Relaxed surfaces of NbSe2 (P63/mmc)

Miller indices refer to the conventional cell with roughly a = 3.5 Å, c = 25.3 Å. A slab's termination, or an adsorbate's site, needn't be the most stable one. Unless it was free, the lattice is the bulk crystal's, which may come from another functional.

A (0001) slab (16 Nb and 32 Se atoms), relaxed in r2SCAN+rVV10 with the first 24 atoms held:
48
Lattice="3.48 0 0 0 12.0629 0 0 0 36.9792" pbc="T T F"
Se 0 2.015 13.679
Se 1.74 5.035 13.677
Se 0 8.047 13.679
Se 1.74 11.066 13.677
Nb 0 0 15.336
Nb 1.74 3.03 15.336
Nb 0 6.031 15.336
Nb 1.74 9.061 15.336
Se 0 2.015 16.993
Se 1.74 5.035 16.996
Se 0 8.047 16.993
Se 1.74 11.066 16.996
Se 1.74 1.006 19.983
Se 0 4.022 19.985
Se 1.74 7.037 19.983
Se 0 10.053 19.985
Nb 0 0.001 21.633
Nb 1.74 3.015 21.633
Nb 0 6.032 21.633
Nb 1.74 9.046 21.633
Se 0 2.01 23.283
Se 1.74 5.026 23.281
Se 0 8.041 23.283
Se 1.74 11.057 23.281
Se 0 2.009 7.39
Se 1.74 5.025 7.39
Se 0 8.04 7.39
Se 1.74 11.056 7.39
Nb 0 0 9.046
Nb 1.74 3.016 9.046
Nb 0 6.032 9.046
Nb 1.74 9.047 9.046
Se 1.74 1.007 10.689
Se 0 4.022 10.689
Se 1.74 7.038 10.689
Se 0 10.054 10.689
Se 1.74 1.001 26.289
Se 0 4.013 26.299
Se 1.74 7.032 26.289
Se 0 10.045 26.299
Nb 1.74 3.003 27.952
Nb 0 6.028 27.953
Nb 1.74 9.034 27.952
Nb 0 12.06 27.953
Se 1.74 1 29.624
Se 0 4.013 29.614
Se 1.74 7.031 29.624
Se 0 10.045 29.614
